Relaxed point defects in SrBi2O4 (C2/m)

Each is one defect in a periodic cell, named by the atoms that it adds and removes. Nearby atoms may have rearranged, and its site needn't be the most stable one. Unless it was free, the lattice is the bulk crystal's, which may come from another functional.

F in place of one O atom (Bi16FO31Sr8, atomic moments summing to 0.7 μB), relaxed in HSE06:
56
Lattice="0.4813 -8.6559 -5.9718 -0.4813 -8.6559 5.9718 -9.1273 -2.164 -6.1495" pbc="T T T"
Sr -3.937 -8.674 -7.599
Bi -7.142 -15.158 -7.212
Bi -7.133 -10.827 -7.21
Bi -7.095 -6.467 -7.202
O -5.103 -6.579 -6.979
O -5.144 -10.815 -6.918
O -7.391 -8.652 -6.579
O -7.353 -12.994 -6.546
O -6.844 -4.327 -6.441
O -1.581 -10.821 -5.616
O -7.515 -15.16 -5.081
O -3.562 -13.033 -5.137
O -7.506 -10.824 -5.079
O -3.545 -8.615 -5.144
O -7.477 -6.498 -5.083
O -7.504 -2.165 -5.099
Bi -1.553 -8.664 -4.922
Bi -7.852 -17.318 -4.487
Sr -4.747 -15.179 -4.487
Bi -7.839 -12.989 -4.475
Sr -4.726 -10.817 -4.494
Bi -7.828 -8.657 -4.484
Sr -4.732 -6.476 -4.518
Bi -7.778 -4.336 -4.513
O -6.013 -17.337 -3.6
O -6.021 -12.995 -3.559
O -5.997 -8.642 -3.597
O -6.04 -4.321 -3.465
O -3.159 -15.159 -2.567
O -3.151 -10.829 -2.571
O -3.164 -6.466 -2.564
F -3.396 -2.19 -2.609
Bi -1.331 -15.151 -1.681
Bi -1.317 -10.825 -1.697
Bi -1.327 -6.478 -1.682
Sr -4.468 -12.985 -1.613
Sr -4.396 -8.632 -1.645
Sr -4.44 -4.352 -1.596
Bi -1.082 -2.171 -1.548
Bi -7.603 -10.851 -1.25
O -1.657 -17.337 -1.082
O -1.654 -12.986 -1.08
O -1.648 -8.651 -1.091
O -1.665 -4.306 -1.073
O -5.607 -10.727 -1.044
O -5.632 -6.517 -0.958
O -7.89 -8.673 -0.608
O -1.823 -15.153 0.396
O -1.757 -10.818 0.389
O -1.819 -6.481 0.393
O -4.009 -12.945 0.826
O -3.989 -8.693 0.83
Bi -1.988 -8.662 1.048
Bi -2.004 -12.974 1.052
Bi -2.05 -4.324 1.062
Sr -5.302 -10.82 1.393

F in place of one O atom (Bi16FO31Sr8, charge -1), relaxed in HSE06:
56
Lattice="0.4813 -8.6559 -5.9718 -0.4813 -8.6559 5.9718 -9.1273 -2.164 -6.1495" pbc="T T T"
Sr -3.905 -8.734 -7.609
Bi -7.139 -15.151 -7.219
Bi -7.164 -10.82 -7.198
Bi -7.078 -6.419 -7.19
O -5.081 -6.623 -7.005
O -5.187 -10.8 -6.86
O -7.454 -8.641 -6.586
O -7.388 -12.992 -6.538
O -6.588 -4.321 -6.357
O -1.757 -10.818 -5.702
O -7.525 -15.159 -5.086
O -3.571 -13.047 -5.12
O -7.549 -10.823 -5.065
O -3.537 -8.592 -5.136
O -7.433 -6.501 -5.073
O -7.492 -2.161 -5.104
Bi -1.541 -8.709 -4.939
Bi -7.785 -4.341 -4.56
Bi -7.855 -17.319 -4.504
Sr -4.735 -15.189 -4.473
Bi -7.861 -12.996 -4.466
Sr -4.721 -10.809 -4.472
Bi -7.834 -8.645 -4.482
Sr -4.723 -6.454 -4.532
O -6.015 -17.342 -3.622
O -6.037 -13.008 -3.551
O -5.987 -8.631 -3.626
O -6.082 -4.327 -3.414
F -3.58 -2.204 -2.678
O -3.142 -15.189 -2.559
O -3.141 -10.833 -2.572
O -3.173 -6.44 -2.548
Bi -1.315 -15.151 -1.657
Bi -1.308 -10.824 -1.697
Sr -4.392 -8.611 -1.658
Bi -1.331 -6.473 -1.661
Sr -4.473 -12.996 -1.609
Sr -4.425 -4.297 -1.601
Bi -0.921 -2.176 -1.51
Bi -7.612 -10.911 -1.252
O -1.591 -17.313 -1.063
O -1.652 -12.975 -1.07
O -5.606 -10.702 -1.124
O -1.659 -8.659 -1.085
O -1.631 -4.327 -1.059
O -5.634 -6.513 -0.94
O -7.907 -8.678 -0.63
O -1.813 -15.147 0.422
O -1.739 -10.817 0.385
O -1.825 -6.483 0.415
O -4.001 -12.941 0.817
O -3.999 -8.705 0.812
Bi -2.053 -4.274 1.041
Bi -1.998 -12.959 1.074
Bi -2.001 -8.674 1.069
Sr -5.342 -10.847 1.335

Po in place of one Bi atom (Bi15O32PoSr8, charge -1), loosely relaxed in r2SCAN+rVV10:
56
Lattice="0.4813 -8.6559 -5.9718 -0.4813 -8.6559 5.9718 -9.1273 -2.164 -6.1495" pbc="T T T"
Sr -4.019 -8.695 -7.573
Bi -7.104 -15.178 -7.243
Po -7.359 -10.817 -7.207
Bi -7.117 -6.459 -7.239
O -5.099 -6.482 -6.975
O -5.355 -10.815 -6.879
O -7.325 -4.321 -6.642
O -7.255 -12.974 -6.547
O -7.257 -8.656 -6.543
O -1.28 -10.816 -5.561
O -7.487 -15.19 -5.116
O -3.558 -12.922 -5.142
O -3.58 -8.71 -5.118
O -7.497 -6.439 -5.118
O -7.3 -2.161 -5.12
Bi -1.572 -8.68 -4.869
Bi -7.758 -17.39 -4.483
Sr -4.706 -15.19 -4.546
Sr -4.729 -6.442 -4.542
Bi -7.77 -4.242 -4.487
Bi -7.79 -12.996 -4.425
Sr -4.846 -10.826 -4.413
Bi -7.801 -8.64 -4.427
O -7.395 -10.816 -4.067
O -5.887 -17.285 -3.647
O -5.896 -4.353 -3.648
O -5.948 -13.191 -3.548
O -5.97 -8.435 -3.535
O -3.111 -15.151 -2.615
O -3.038 -10.838 -2.649
O -3.104 -6.468 -2.642
O -3.259 -2.168 -2.52
Bi -1.287 -15.213 -1.682
Sr -4.339 -13.025 -1.688
Bi -1.224 -10.831 -1.696
Sr -4.343 -8.622 -1.69
Bi -1.292 -6.437 -1.692
Bi -1.366 -2.15 -1.705
Sr -4.502 -4.278 -1.607
Bi -7.594 -10.818 -1.406
O -5.557 -10.822 -1.185
O -1.752 -17.332 -1.063
O -1.539 -13.012 -1.094
O -1.6 -8.643 -1.132
O -1.69 -4.302 -1.073
O -5.566 -6.496 -1.004
O -7.788 -8.655 -0.66
O -1.832 -15.169 0.399
O -1.764 -10.825 0.382
O -1.876 -6.472 0.374
O -3.943 -12.955 0.747
O -3.95 -8.693 0.75
Bi -1.942 -13.003 1.046
Bi -1.945 -8.643 1.018
Bi -2.031 -4.302 1.089
Sr -5.185 -10.821 1.348

Po in place of one Bi atom (Bi15O32PoSr8, atomic moments summing to 0.6 μB), loosely relaxed in r2SCAN+rVV10:
56
Lattice="0.4813 -8.6559 -5.9718 -0.4813 -8.6559 5.9718 -9.1273 -2.164 -6.1495" pbc="T T T"
Sr -3.932 -8.647 -7.614
Bi -7.114 -15.167 -7.244
Po -7.277 -10.819 -7.174
Bi -7.127 -6.468 -7.239
O -5.304 -10.819 -6.967
O -5.116 -6.489 -6.975
O -7.351 -12.948 -6.568
O -7.353 -8.691 -6.566
O -7.332 -4.328 -6.609
O -1.267 -10.814 -5.549
O -3.538 -12.939 -5.168
O -3.556 -8.688 -5.16
O -7.459 -15.148 -5.104
O -7.48 -6.486 -5.103
O -7.387 -2.161 -5.126
Bi -1.549 -8.668 -4.869
O -7.442 -10.819 -4.837
Bi -7.775 -17.355 -4.472
Sr -4.707 -15.156 -4.543
Sr -4.77 -10.821 -4.47
Sr -4.729 -6.48 -4.528
Bi -7.789 -4.276 -4.472
Bi -7.811 -13.015 -4.422
Bi -7.825 -8.625 -4.426
O -5.907 -17.283 -3.634
O -5.953 -13.049 -3.559
O -5.973 -8.589 -3.553
O -5.927 -4.357 -3.621
O -3.129 -15.158 -2.592
O -3.076 -10.79 -2.616
O -3.112 -6.506 -2.599
O -3.214 -2.156 -2.526
Bi -1.29 -15.175 -1.673
Bi -1.246 -10.834 -1.681
Sr -4.352 -8.642 -1.662
Bi -1.273 -6.458 -1.684
Sr -4.407 -4.327 -1.651
Bi -1.333 -2.15 -1.687
Sr -4.351 -13.004 -1.646
Bi -7.575 -10.818 -1.325
O -1.68 -17.317 -1.056
O -1.617 -12.998 -1.074
O -5.558 -10.822 -1.082
O -1.504 -8.648 -1.068
O -1.667 -4.311 -1.069
O -5.584 -6.485 -1.017
O -7.803 -8.652 -0.636
O -1.8 -15.157 0.419
O -1.765 -10.82 0.409
O -1.803 -6.477 0.402
O -3.973 -12.977 0.808
O -3.952 -8.665 0.77
Bi -1.966 -12.994 1.076
Bi -1.949 -8.645 1.067
Bi -2.011 -4.309 1.086
Sr -5.189 -10.814 1.41

Po in place of one Bi atom (Bi39O80PoSr20, charge +1), loosely relaxed in r2SCAN+rVV10:
140
Lattice="9.6086 10.8199 0.1777 -9.6086 10.8199 -0.1777 -0.9625 -8.6559 11.9435" pbc="T T T"
O -1.82 2.167 0.439
O -1.819 6.493 0.434
O -1.816 10.823 0.441
O -1.824 15.151 0.44
O 7.785 8.659 0.613
O -4.037 4.333 0.83
O -4.026 8.671 0.847
O -7.953 10.823 0.875
O -4.027 12.972 0.855
O 1.652 4.331 1.046
O 5.571 6.494 1.009
O 1.642 8.66 1.047
O 5.57 10.823 1.01
O 1.643 12.986 1.046
O 1.65 17.314 1.046
Bi -2.03 4.328 1.111
Bi -2.016 8.653 1.109
Bi -2.017 12.988 1.113
Bi -2.032 17.321 1.111
Bi 7.576 10.823 1.29
Sr -5.237 6.494 1.46
Bi -8.325 8.657 1.477
Sr -5.239 10.821 1.477
Sr 4.372 4.333 1.64
Sr 4.366 8.66 1.642
Sr 4.367 12.986 1.64
Bi 1.285 2.169 1.657
Bi 1.284 6.495 1.657
Bi 1.286 10.823 1.663
Bi 1.283 15.151 1.658
O -6.5 8.658 2.423
O 3.109 2.167 2.602
O 3.106 6.497 2.607
O 3.107 10.823 2.607
O 3.106 15.149 2.605
O -3.604 2.171 3.383
O -3.611 6.511 3.397
O -3.612 15.135 3.399
O -3.524 10.819 3.464
O 6.004 8.654 3.562
Bi -1.777 2.164 4.318
Sr -4.883 4.312 4.334
Bi -1.778 6.478 4.31
Sr -4.917 8.607 4.343
Sr -4.917 13.037 4.344
Bi -1.779 15.166 4.31
Sr 4.725 6.513 4.514
Bi 7.832 8.66 4.495
Po -1.816 10.823 4.458
Sr 4.754 10.823 4.504
Bi -8.086 6.483 4.695
O -2.13 0.002 4.93
Bi 1.555 0.002 4.859
O -2.133 4.346 4.929
Bi 1.521 4.34 4.872
Bi 1.509 8.656 4.861
Bi 1.509 12.991 4.859
O -6.081 6.471 4.984
O -2.09 8.72 4.956
O -6.041 10.822 4.953
O -2.098 12.926 4.955
O 7.475 6.478 5.107
O 3.526 4.354 5.163
O 3.514 8.695 5.163
O 3.513 12.951 5.162
O -8.259 8.654 5.362
O 1.349 2.17 5.539
O 1.299 6.503 5.545
O 1.064 10.824 5.496
O 1.301 15.142 5.547
O -2.302 -2.17 6.405
O -2.302 2.175 6.404
O -2.317 6.514 6.39
O -2.365 10.823 6.424
O 7.291 4.311 6.568
O -4.514 0.003 6.796
O -4.526 4.322 6.793
O -8.461 6.486 6.847
O -4.53 8.634 6.79
O 1.185 0.002 7.01
O 5.074 2.191 6.97
O 1.144 4.339 7.023
O 5.082 6.503 6.974
O 1.15 8.673 7.017
O 1.151 12.974 7.017
Bi -2.513 0.002 7.083
Bi -2.524 4.321 7.085
Bi -2.543 8.595 7.134
Bi -2.548 13.051 7.135
Bi 7.083 6.504 7.264
Sr -5.723 2.158 7.443
Bi -8.814 4.319 7.462
Sr -5.745 6.472 7.453
Bi 0.809 -2.159 7.625
Sr 3.884 0.002 7.613
Bi 0.807 2.163 7.625
Sr 3.86 4.352 7.631
Bi 0.792 6.507 7.637
Sr 3.881 8.67 7.622
Bi 0.76 10.824 7.647
O -6.987 4.318 8.402
O 2.612 10.827 8.546
O 2.632 -2.163 8.571
O 2.629 2.168 8.572
O 2.619 6.505 8.574
O -4.074 -2.162 9.342
O -4.075 2.167 9.346
O -4.056 6.505 9.322
O -4.06 10.823 9.318
O 5.554 4.317 9.496
Bi -2.253 -2.164 10.29
Sr -5.346 0.004 10.307
Bi -2.251 2.165 10.297
Sr -5.338 4.324 10.316
Bi -2.246 6.496 10.301
Sr -5.341 8.66 10.306
Bi -2.247 10.824 10.294
Sr 4.268 2.166 10.484
Bi 7.364 4.33 10.477
Sr 4.268 6.497 10.483
Bi -8.542 2.168 10.666
Bi 1.067 -4.325 10.838
Bi 1.061 0.003 10.839
Bi 1.06 4.328 10.838
Bi 1.062 8.657 10.837
O -2.621 -4.328 10.902
O -2.616 0.001 10.903
O -2.618 4.333 10.906
O -6.533 6.49 10.938
O -2.617 8.66 10.904
O -6.536 2.164 10.964
O 3.07 0.004 11.117
O 6.993 2.166 11.082
O 3.07 4.332 11.112
O 3.07 8.663 11.118
O -8.76 4.331 11.337
O 0.853 -2.162 11.515
O 0.846 2.166 11.52
O 0.847 6.494 11.514
O 0.846 10.823 11.512

Po in place of one Bi atom (Bi15O32PoSr8, charge +1), relaxed in HSE06:
56
Lattice="0.4813 -8.6559 -5.9718 -0.4813 -8.6559 5.9718 -9.1273 -2.164 -6.1495" pbc="T T T"
Sr -3.976 -8.597 -7.604
Bi -7.146 -15.155 -7.197
Bi -7.113 -10.828 -7.21
Bi -7.16 -6.498 -7.205
O -5.107 -10.823 -6.998
O -5.16 -6.439 -6.955
O -7.317 -8.66 -6.554
O -7.591 -4.33 -6.593
O -7.313 -12.991 -6.544
O -1.357 -10.816 -5.569
O -3.503 -13.007 -5.196
O -3.508 -8.627 -5.189
O -7.488 -15.153 -5.068
O -7.451 -10.824 -5.08
O -7.484 -6.486 -5.074
O -7.48 -2.177 -5.068
Bi -1.532 -8.589 -4.888
Bi -7.808 -17.317 -4.458
Sr -4.729 -15.162 -4.524
Bi -7.787 -12.98 -4.462
Sr -4.711 -10.823 -4.538
Bi -7.786 -8.665 -4.468
Sr -4.736 -6.474 -4.517
Bi -7.844 -4.329 -4.454
O -5.965 -17.315 -3.597
O -5.95 -12.985 -3.595
O -5.953 -8.663 -3.594
O -5.98 -4.328 -3.627
O -3.13 -15.155 -2.579
O -3.129 -10.817 -2.589
O -3.128 -6.487 -2.58
O -3.051 -2.167 -2.488
Bi -1.298 -15.137 -1.703
Bi -1.298 -10.817 -1.699
Bi -1.299 -6.508 -1.701
Sr -4.394 -12.973 -1.643
Sr -4.418 -8.677 -1.634
Sr -4.457 -4.38 -1.643
Po -1.34 -2.161 -1.551
Bi -7.634 -10.814 -1.23
O -1.589 -17.377 -1.067
O -1.611 -12.995 -1.094
O -1.617 -8.642 -1.092
O -1.58 -4.258 -1.067
O -5.637 -10.856 -0.961
O -5.625 -6.517 -0.994
O -7.851 -8.665 -0.574
O -1.803 -15.162 0.367
O -1.77 -10.817 0.385
O -1.804 -6.472 0.369
O -3.965 -12.96 0.817
O -3.969 -8.68 0.814
Bi -1.97 -12.976 1.038
Bi -1.975 -8.661 1.038
Bi -2.009 -4.389 1.082
Sr -5.211 -10.822 1.461

Po in place of one Bi atom (Bi15O32PoSr8, atomic moments summing to 0.7 μB), loosely relaxed in HSE06:
56
Lattice="0.4813 -8.6559 -5.9718 -0.4813 -8.6559 5.9718 -9.1273 -2.164 -6.1495" pbc="T T T"
Sr -3.963 -8.603 -7.61
Bi -7.146 -15.151 -7.207
Bi -7.105 -10.827 -7.219
Bi -7.169 -6.489 -7.203
O -5.101 -10.817 -6.993
O -5.169 -6.456 -6.945
O -7.298 -12.989 -6.567
O -7.334 -8.66 -6.562
O -7.531 -4.335 -6.568
O -3.491 -12.967 -5.192
O -1.163 -10.818 -5.199
O -3.494 -8.666 -5.191
O -7.494 -15.151 -5.081
O -7.445 -10.821 -5.091
O -7.5 -6.498 -5.073
O -7.516 -2.17 -5.059
Bi -1.506 -8.632 -4.867
Bi -7.827 -17.307 -4.462
Sr -4.717 -15.151 -4.522
Bi -7.807 -12.979 -4.475
Sr -4.709 -10.822 -4.524
Bi -7.801 -8.668 -4.474
Sr -4.721 -6.478 -4.517
Bi -7.853 -4.339 -4.443
O -5.982 -17.309 -3.598
O -5.97 -12.996 -3.59
O -5.966 -8.653 -3.599
O -5.969 -4.333 -3.623
O -3.163 -15.166 -2.565
O -3.159 -6.475 -2.567
O -3.078 -2.168 -2.602
O -3.218 -10.817 -2.52
Bi -1.335 -10.817 -1.755
Bi -1.317 -15.143 -1.703
Bi -1.319 -6.503 -1.702
Sr -4.412 -12.975 -1.636
Sr -4.43 -8.679 -1.631
Sr -4.443 -4.373 -1.648
Po -1.35 -2.165 -1.616
Bi -7.67 -10.829 -1.222
O -1.612 -17.347 -1.063
O -1.637 -12.986 -1.132
O -1.649 -8.651 -1.126
O -1.603 -4.288 -1.066
O -5.674 -10.853 -0.957
O -5.63 -6.514 -0.984
O -7.863 -8.665 -0.579
O -1.78 -15.135 0.367
O -1.723 -10.817 0.352
O -1.788 -6.498 0.368
O -3.963 -12.958 0.803
O -3.975 -8.684 0.807
Bi -1.962 -12.958 1.022
Bi -1.972 -8.679 1.024
Bi -1.983 -4.347 1.103
Sr -5.227 -10.831 1.461

Po in place of one Bi atom (Bi15O32PoSr8, charge -1), loosely relaxed in HSE06:
56
Lattice="0.4813 -8.6559 -5.9718 -0.4813 -8.6559 5.9718 -9.1273 -2.164 -6.1495" pbc="T T T"
Sr -3.988 -8.531 -7.567
Bi -7.042 -10.836 -7.278
Bi -7.19 -15.151 -7.204
Bi -7.225 -6.454 -7.19
O -5.013 -10.812 -7.113
O -5.218 -6.502 -6.927
O -7.208 -12.985 -6.579
O -7.335 -8.671 -6.604
O -7.204 -4.337 -6.436
O -0.896 -10.807 -5.19
O -3.46 -8.679 -5.171
O -7.56 -15.125 -5.086
O -3.472 -12.977 -5.148
O -7.303 -10.826 -5.142
O -7.642 -6.532 -5.083
O -7.636 -2.157 -5.022
Bi -1.451 -8.593 -4.87
Sr -4.673 -10.826 -4.573
Sr -4.721 -15.169 -4.514
Bi -7.803 -12.947 -4.508
Bi -7.807 -8.715 -4.514
Sr -4.712 -6.464 -4.52
Bi -7.893 -17.273 -4.448
Bi -7.859 -4.362 -4.411
O -5.962 -8.603 -3.656
O -6.037 -17.294 -3.574
O -5.974 -13.03 -3.602
O -5.983 -4.369 -3.517
O -3.228 -15.167 -2.518
O -3.282 -10.831 -2.524
O -3.214 -6.488 -2.53
Bi -1.352 -10.814 -1.855
Bi -1.37 -15.062 -1.654
Sr -4.491 -12.957 -1.623
Sr -4.46 -8.69 -1.646
Bi -1.371 -6.599 -1.633
Sr -4.46 -4.476 -1.573
Po -1.678 -2.156 -1.561
Bi -7.762 -10.864 -1.178
O -1.768 -12.93 -1.125
O -1.782 -8.727 -1.121
O -1.613 -17.26 -1.027
O -5.754 -10.787 -0.975
O -5.677 -6.548 -0.96
O -1.66 -4.381 -1.047
O -7.939 -8.659 -0.565
O -1.401 -10.83 0.267
O -1.773 -15.076 0.427
O -1.766 -6.547 0.441
O -4.046 -12.928 0.769
O -4.067 -8.684 0.751
Bi -2.048 -12.796 1.089
Bi -2.085 -8.904 1.14
Bi -1.935 -4.405 1.088
Sr -5.317 -10.825 1.444
O -3.026 -10.704 2.422

Ge in place of one Bi atom (Bi15GeO32Sr8, charge -1), loosely relaxed in r2SCAN+rVV10:
56
Lattice="0.4813 -8.6559 -5.9718 -0.4813 -8.6559 5.9718 -9.1273 -2.164 -6.1495" pbc="T T T"
Sr -4.024 -8.692 -7.591
Bi -7.142 -15.143 -7.216
Bi -7.143 -6.494 -7.219
Ge -7.062 -10.855 -7.117
O -5.254 -10.835 -6.993
O -5.123 -6.448 -6.979
O -7.215 -12.982 -6.574
O -7.213 -8.642 -6.582
O -7.406 -4.307 -6.546
O -1.343 -10.822 -5.553
O -7.415 -10.818 -5.172
O -3.552 -8.665 -5.158
O -7.522 -15.153 -5.073
O -3.544 -12.984 -5.15
O -7.518 -6.473 -5.074
O -7.426 -2.16 -5.076
Bi -1.546 -8.662 -4.878
Sr -4.779 -10.822 -4.551
Sr -4.761 -15.148 -4.514
Bi -7.808 -12.947 -4.526
Bi -7.801 -8.686 -4.54
Sr -4.739 -6.484 -4.525
Bi -7.823 -17.345 -4.42
Bi -7.815 -4.294 -4.418
O -5.942 -17.263 -3.631
O -5.991 -12.969 -3.552
O -5.989 -8.663 -3.559
O -5.925 -4.378 -3.639
O -3.135 -15.145 -2.598
O -3.089 -10.823 -2.623
O -3.116 -6.487 -2.611
O -3.179 -2.169 -2.557
Bi -1.301 -15.161 -1.675
Sr -4.362 -12.971 -1.66
Bi -1.26 -10.779 -1.669
Bi -1.286 -6.515 -1.665
Bi -1.323 -2.176 -1.673
Sr -4.384 -8.663 -1.649
Sr -4.48 -4.307 -1.618
Bi -7.607 -10.82 -1.263
O -1.654 -17.321 -1.055
O -1.593 -12.98 -1.064
O -1.742 -8.652 -1.065
O -5.59 -10.823 -1.008
O -5.604 -6.527 -1
O -1.649 -4.336 -1.049
O -7.874 -8.668 -0.574
O -1.828 -15.152 0.411
O -1.768 -10.814 0.426
O -1.801 -6.494 0.429
O -3.985 -12.965 0.79
O -4.022 -8.666 0.826
Bi -1.982 -12.989 1.081
Bi -2.019 -8.652 1.094
Bi -2.017 -4.325 1.099
Sr -5.232 -10.827 1.46

Ge in place of one Bi atom (Bi15GeO32Sr8, charge +1), loosely relaxed in r2SCAN+rVV10:
56
Lattice="0.4813 -8.6559 -5.9718 -0.4813 -8.6559 5.9718 -9.1273 -2.164 -6.1495" pbc="T T T"
Sr -3.939 -8.686 -7.605
Bi -6.976 -6.3 -7.554
O -5.157 -10.823 -6.894
O -5.08 -6.558 -6.924
O -7.554 -9.195 -6.652
O -7.157 -4.335 -6.652
O -7.555 -12.441 -6.643
Ge -6.834 -10.817 -6.424
O -1.488 -10.819 -5.532
O -7.687 -15.044 -5.375
O -7.729 -6.583 -5.393
O -7.457 -2.161 -5.197
O -3.608 -13 -5.061
O -3.597 -8.64 -5.072
Bi -1.563 -8.64 -4.849
Bi -7.808 -17.284 -4.586
O -6.995 -10.814 -4.589
Bi -7.817 -4.354 -4.597
Sr -4.713 -15.212 -4.525
Bi -7.951 -13.068 -4.533
Bi -7.957 -8.561 -4.548
Sr -4.696 -6.425 -4.52
Sr -4.459 -10.817 -4.429
O -6.003 -17.207 -3.63
O -6.008 -4.434 -3.647
O -6.334 -13.551 -3.255
O -6.345 -8.083 -3.274
O -3.119 -15.161 -2.604
O -3.091 -6.512 -2.62
O -3.22 -2.155 -2.586
O -3.013 -10.808 -2.545
Bi -1.303 -15.174 -1.66
Sr -4.322 -13.022 -1.651
Sr -4.317 -8.612 -1.655
Bi -1.272 -6.471 -1.657
Bi -1.169 -10.816 -1.637
Bi -7.458 -6.679 -1.572
Sr -4.415 -4.305 -1.635
Bi -1.4 -2.176 -1.642
Bi -7.557 -10.817 -1.39
O -5.543 -10.82 -1.188
O -1.63 -13 -1.067
O -1.625 -8.651 -1.06
O -1.732 -17.323 -1.034
O -5.552 -6.428 -0.966
O -1.786 -4.325 -1.043
O -7.616 -8.641 -0.667
O -1.834 -15.157 0.422
O -1.83 -6.489 0.428
O -1.665 -10.827 0.454
O -3.992 -12.934 0.783
O -3.995 -8.709 0.786
Bi -1.981 -12.994 1.081
Bi -1.99 -8.659 1.081
Bi -2.05 -4.34 1.111
Sr -5.243 -10.826 1.382

Ge in place of one Bi atom (Bi15GeO32Sr8, atomic moments summing to 0.7 μB), loosely relaxed in r2SCAN+rVV10:
56
Lattice="0.4813 -8.6559 -5.9718 -0.4813 -8.6559 5.9718 -9.1273 -2.164 -6.1495" pbc="T T T"
Sr -3.915 -8.644 -7.604
Bi -7.122 -6.467 -7.255
Bi -7.12 -15.152 -7.245
Bi -7.109 -10.824 -7.25
O -5.097 -10.822 -6.986
O -5.108 -6.503 -6.992
O -7.329 -12.987 -6.571
O -7.328 -8.655 -6.592
O -7.168 -4.326 -6.548
O -1.586 -10.823 -5.577
O -7.478 -15.149 -5.093
O -3.547 -13.027 -5.138
O -7.462 -10.821 -5.099
O -3.542 -8.618 -5.141
O -7.479 -6.491 -5.103
O -7.465 -2.161 -5.102
Bi -1.535 -8.673 -4.884
Bi -7.821 -17.32 -4.49
Sr -4.747 -15.166 -4.513
Bi -7.84 -12.982 -4.474
Sr -4.723 -10.823 -4.53
Bi -7.816 -8.656 -4.496
Sr -4.741 -6.476 -4.53
Bi -7.806 -4.321 -4.505
O -5.978 -17.328 -3.582
O -6.004 -12.981 -3.552
O -5.985 -8.652 -3.57
O -5.997 -4.324 -3.543
O -3.127 -15.182 -2.588
O -3.114 -10.826 -2.603
O -3.124 -6.453 -2.592
O -3.075 -2.167 -2.509
Bi -1.29 -15.205 -1.68
Bi -1.277 -10.825 -1.689
Bi -1.287 -6.437 -1.682
Sr -4.39 -12.985 -1.635
Sr -4.364 -8.651 -1.648
Sr -4.393 -4.347 -1.627
Ge -1.664 -2.166 -1.424
Bi -7.58 -10.838 -1.283
O -1.599 -17.461 -1.068
O -1.596 -13.016 -1.081
O -1.591 -8.63 -1.086
O -1.601 -4.186 -1.068
O -5.569 -10.792 -0.996
O -5.591 -6.509 -1.001
O -7.84 -8.66 -0.617
O -1.824 -15.195 0.389
O -1.808 -10.822 0.391
O -1.822 -6.448 0.385
O -3.988 -12.972 0.821
O -3.979 -8.665 0.819
Bi -1.977 -12.985 1.072
Bi -1.969 -8.657 1.069
Bi -2.02 -4.317 1.09
Sr -5.186 -10.815 1.462

Ge in place of one Bi atom (Bi15GeO32Sr8, charge +1), relaxed in HSE06:
56
Lattice="0.4813 -8.6559 -5.9718 -0.4813 -8.6559 5.9718 -9.1273 -2.164 -6.1495" pbc="T T T"
Sr -3.97 -8.681 -7.6
Bi -7.003 -6.3 -7.49
O -5.185 -10.825 -6.869
O -5.116 -6.559 -6.894
O -7.587 -12.433 -6.605
O -7.584 -9.21 -6.613
O -7.205 -4.334 -6.639
Ge -6.847 -10.821 -6.383
O -1.464 -10.819 -5.562
O -7.692 -15.053 -5.358
O -7.729 -6.579 -5.375
O -7.457 -2.162 -5.177
O -3.571 -13.001 -5.078
O -3.559 -8.639 -5.09
Bi -1.538 -8.637 -4.9
Bi -7.789 -17.291 -4.563
O -6.975 -10.82 -4.566
Bi -7.792 -4.348 -4.571
Sr -4.69 -15.21 -4.513
Bi -7.935 -13.079 -4.512
Bi -7.933 -8.554 -4.525
Sr -4.671 -6.428 -4.508
Sr -4.426 -10.818 -4.445
O -5.979 -17.225 -3.659
O -5.981 -4.419 -3.67
O -6.317 -13.552 -3.279
O -6.319 -8.086 -3.298
O -3.154 -15.162 -2.565
O -3.121 -6.51 -2.58
O -3.257 -2.155 -2.558
O -3.051 -10.808 -2.516
Bi -1.33 -15.171 -1.685
Sr -4.349 -13.018 -1.651
Bi -1.192 -10.809 -1.666
Sr -4.341 -8.613 -1.654
Bi -1.288 -6.478 -1.681
Bi -1.428 -2.175 -1.669
Sr -4.438 -4.312 -1.626
Bi -7.485 -6.677 -1.506
Bi -7.573 -10.816 -1.353
O -5.578 -10.82 -1.156
O -1.723 -17.322 -1.062
O -1.618 -12.997 -1.1
O -1.619 -8.649 -1.098
O -1.773 -4.322 -1.073
O -5.588 -6.427 -0.935
O -7.665 -8.643 -0.656
O -1.799 -15.155 0.395
O -1.645 -10.824 0.415
O -1.799 -6.486 0.397
O -3.959 -12.934 0.762
O -3.955 -8.705 0.765
Bi -1.958 -12.988 1.026
Bi -1.958 -8.657 1.021
Bi -2.024 -4.345 1.059
Sr -5.205 -10.823 1.373
